Relaxed structures: R3m MoS2(0001) on R-3 ZnTiO3(0001)

7 cells of MoS2(0001) on 3 of ZnTiO3(0001), with [5-4-10] along [10-10]; the film is strained by +4.4% and +4.4% in the plane and −2.0% along its normal. The learned potential PET-MAD placed the film on the substrate, for up to three pairs of terminations. DFT then relaxed up to 6 Å on each side of the interface, with the rest of the substrate held and the rest of the film rigid, and the same atoms of each slab alone.

The interface (28 Mo, 72 O, 56 S, 24 Ti and 24 Zn atoms), relaxed in r2SCAN+rVV10:
204
Lattice="0 8.7805 0 -7.6041 -4.3902 0 0 0 53.76" pbc="T T F"
Zn -5.073 -0.001 6.686
Zn -0.004 -0.001 6.686
Zn -2.538 4.39 6.686
O -6.638 -2.811 6.919
O -4.187 -1.629 6.919
O -6.926 0.046 6.918
O -1.856 0.046 6.918
O -4.103 1.579 6.919
O -6.721 2.761 6.919
O -1.652 2.761 6.919
O -4.391 4.436 6.918
O -1.569 5.969 6.919
Ti -2.537 -1.466 7.744
Ti -5.072 2.924 7.744
Ti -0.003 2.924 7.744
Ti -5.071 -2.928 8.23
Ti -2.537 1.462 8.23
Ti -0.002 5.852 8.23
O -6.029 -1.551 9.1
O -3.251 -0.058 9.099
O -5.932 1.6 9.097
O -0.863 1.6 9.097
O -3.495 2.839 9.1
O -5.785 4.333 9.099
O -0.716 4.333 9.099
O -3.397 5.991 9.097
O -0.96 7.23 9.1
Zn -5.07 -0.002 9.96
Zn -2.536 4.388 9.96
Zn -0.001 8.778 9.96
Zn -2.535 -1.464 10.678
Zn -5.07 2.926 10.678
Zn 0 2.926 10.678
O -6.752 -3.09 11.52
O -4.369 -1.389 11.52
O -6.622 0.088 11.52
O -1.553 0.088 11.52
O -4.217 1.301 11.52
O -6.904 3.002 11.52
O -1.835 3.002 11.52
O -4.087 4.478 11.52
O -1.682 5.691 11.52
Ti -5.069 -2.927 12.335
Ti -2.535 1.463 12.335
Ti 0 5.854 12.335
Ti -5.069 0 12.896
Ti 0 0 12.896
Ti -2.535 4.39 12.896
O -5.77 -1.538 13.711
O -3.387 0.163 13.711
O -6.052 1.375 13.711
O -0.982 1.375 13.711
O -3.235 2.852 13.711
O -5.922 4.553 13.711
O -0.852 4.553 13.711
O -3.517 5.766 13.711
O -0.7 7.242 13.711
Zn -2.535 -1.463 14.544
Zn -5.069 2.927 14.544
Zn 0 2.927 14.544
Zn -5.069 -2.927 15.295
Zn -2.535 1.463 15.295
Zn 0 5.854 15.295
O -6.904 -2.852 16.127
O -4.087 -1.376 16.127
O -6.752 -0.163 16.127
O -1.682 -0.163 16.127
O -4.369 1.538 16.127
O -6.622 3.015 16.127
O -1.553 3.015 16.127
O -4.217 4.227 16.127
O -1.835 5.929 16.127
Ti -5.069 0 16.942
Ti 0 0 16.942
Ti -2.535 4.39 16.942
Ti -2.535 -1.463 17.504
Ti -5.069 2.927 17.504
Ti 0 2.927 17.504
O -5.922 -1.301 18.319
O -3.517 -0.088 18.319
O -5.77 1.389 18.319
O -0.7 1.388 18.319
O -3.387 3.09 18.319
O -6.052 4.302 18.319
O -0.982 4.302 18.319
O -3.235 5.779 18.319
O -0.852 7.48 18.319
Zn -5.069 -2.922 19.149
Zn -2.532 1.46 19.15
Zn -0.005 5.852 19.151
Zn -5.073 0.009 19.889
Zn -7.597 4.388 19.889
Zn -2.542 4.386 19.885
O -6.646 -2.834 20.747
O -4.213 -1.609 20.718
O -6.899 0.056 20.744
O -1.823 0.065 20.722
O -1.671 2.784 20.748
O -1.571 5.937 20.722
O -4.113 1.56 20.756
O -6.735 2.781 20.758
O -4.365 4.44 20.758
Ti -2.538 -1.465 21.586
Ti -5.07 2.927 21.643
Ti -0.002 2.931 21.632
Ti -5.088 -2.919 22.076
Ti -7.601 1.455 22.078
Ti -2.524 1.467 22.077
O -6.019 -1.546 22.913
O -3.199 -0.049 22.888
O -5.961 1.613 22.945
O -0.873 1.608 22.921
O -3.493 2.808 22.944
O -0.71 4.343 22.918
O -5.771 4.362 22.942
O -3.431 6.029 22.881
O -0.974 7.185 22.889
Zn -5.036 0.012 23.316
Zn -2.557 4.408 23.264
Zn -0.018 8.755 23.306
S -4.112 -0.09 25.848
S -5.151 3.04 25.845
S -0.777 8.088 25.848
S -6.247 -2.612 25.86
S -7.322 0.528 25.861
S -1.891 2.421 25.859
S -2.968 5.509 25.851
Mo -2.619 -1.354 27.326
Mo -5.891 -0.731 27.38
Mo -0.445 1.168 27.381
Mo -3.711 1.793 27.364
Mo -6.952 2.412 27.368
Mo -1.524 4.289 27.383
Mo -4.795 4.91 27.369
S -6.238 -2.612 28.894
S -4.057 -0.106 28.862
S -7.321 0.535 28.894
S -1.902 2.413 28.892
S -5.151 3.038 28.886
S -2.978 5.563 28.868
S -0.821 8.051 28.864
S -4.429 -1.974 31.886
S -2.257 0.535 31.886
S -5.516 1.162 31.886
S -0.084 3.044 31.886
S -3.343 3.671 31.886
S -6.602 4.298 31.886
S -1.17 6.18 31.886
Mo -6.241 -2.601 33.403
Mo -4.068 -0.092 33.403
Mo -7.327 0.535 33.403
Mo -1.896 2.417 33.403
Mo -5.154 3.044 33.403
Mo -2.982 5.553 33.403
Mo -0.809 8.061 33.403
S -4.431 -1.974 34.918
S -2.258 0.535 34.918
S -5.517 1.162 34.918
S -0.086 3.043 34.918
S -3.345 3.671 34.918
S -6.604 4.298 34.918
S -1.172 6.179 34.918
S -2.619 -1.346 37.967
S -5.878 -0.719 37.967
S -0.446 1.162 37.967
S -3.705 1.79 37.967
S -6.964 2.417 37.967
S -1.532 4.298 37.967
S -4.791 4.925 37.967
Mo -4.43 -1.974 39.483
Mo -2.258 0.535 39.483
Mo -5.517 1.162 39.483
Mo -0.085 3.044 39.483
Mo -3.344 3.671 39.483
Mo -6.603 4.298 39.483
Mo -1.171 6.18 39.483
S -2.62 -1.347 40.999
S -5.879 -0.72 40.999
S -0.448 1.162 40.999
S -3.707 1.789 40.999
S -6.966 2.416 40.999
S -1.534 4.298 40.999
S -4.793 4.925 40.999
S -6.237 -2.593 44.016
S -4.065 -0.084 44.016
S -7.324 0.543 44.016
S -1.892 2.424 44.016
S -5.151 3.051 44.016
S -2.978 5.56 44.016
S -0.806 8.069 44.016
Mo -2.618 -1.341 45.533
Mo -5.877 -0.714 45.533
Mo -0.445 1.168 45.533
Mo -3.704 1.795 45.533
Mo -6.963 2.422 45.533
Mo -1.532 4.304 45.533
Mo -4.79 4.931 45.533
S -6.239 -2.595 47.048
S -4.066 -0.086 47.048
S -7.325 0.541 47.048
S -1.894 2.423 47.048
S -5.153 3.05 47.048
S -2.98 5.559 47.048
S -0.807 8.067 47.048

The strained slab of R3m MoS2(0001) alone (28 Mo and 56 S atoms), relaxed in r2SCAN+rVV10:
84
Lattice="0 8.7805 0 -7.6041 -4.3902 0 0 0 34.56" pbc="T T F"
S -6.251 -2.598 6.678
S -4.079 -0.089 6.678
S -7.337 0.538 6.678
S -1.906 2.42 6.678
S -5.165 3.047 6.678
S -2.992 5.556 6.678
S -0.82 8.065 6.678
Mo -2.631 -1.344 8.19
Mo -5.889 -0.717 8.19
Mo -0.458 1.165 8.19
Mo -3.717 1.792 8.19
Mo -6.976 2.419 8.19
Mo -1.544 4.301 8.19
Mo -4.803 4.928 8.19
S -6.251 -2.598 9.701
S -4.079 -0.089 9.701
S -7.337 0.538 9.701
S -1.906 2.42 9.701
S -5.165 3.047 9.701
S -2.992 5.556 9.701
S -0.82 8.064 9.701
S -4.438 -1.969 12.726
S -2.266 0.539 12.726
S -5.525 1.167 12.726
S -0.093 3.048 12.726
S -3.352 3.675 12.726
S -6.611 4.303 12.726
S -1.179 6.184 12.726
Mo -6.25 -2.596 14.243
Mo -4.077 -0.088 14.243
Mo -7.336 0.539 14.243
Mo -1.905 2.421 14.243
Mo -5.164 3.048 14.243
Mo -2.991 5.557 14.243
Mo -0.818 8.066 14.243
S -4.44 -1.97 15.759
S -2.267 0.539 15.759
S -5.526 1.166 15.759
S -0.095 3.048 15.759
S -3.354 3.675 15.759
S -6.613 4.302 15.759
S -1.181 6.183 15.759
S -2.628 -1.342 18.807
S -5.887 -0.715 18.807
S -0.455 1.167 18.807
S -3.714 1.794 18.807
S -6.973 2.421 18.807
S -1.542 4.302 18.807
S -4.8 4.93 18.807
Mo -4.439 -1.969 20.324
Mo -2.267 0.539 20.324
Mo -5.526 1.167 20.324
Mo -0.094 3.048 20.324
Mo -3.353 3.675 20.324
Mo -6.612 4.302 20.324
Mo -1.181 6.184 20.324
S -2.63 -1.343 21.839
S -5.888 -0.716 21.839
S -0.457 1.166 21.839
S -3.716 1.793 21.839
S -6.975 2.42 21.839
S -1.543 4.302 21.839
S -4.802 4.929 21.839
S -6.246 -2.589 24.857
S -4.074 -0.08 24.857
S -7.333 0.547 24.857
S -1.901 2.429 24.857
S -5.16 3.056 24.857
S -2.987 5.564 24.857
S -0.815 8.073 24.857
Mo -2.627 -1.337 26.373
Mo -5.886 -0.709 26.373
Mo -0.454 1.172 26.373
Mo -3.713 1.799 26.373
Mo -6.972 2.427 26.373
Mo -1.541 4.308 26.373
Mo -4.8 4.935 26.373
S -6.248 -2.591 27.888
S -4.075 -0.082 27.888
S -7.334 0.545 27.888
S -1.903 2.427 27.888
S -5.162 3.054 27.888
S -2.989 5.563 27.888
S -0.817 8.072 27.888
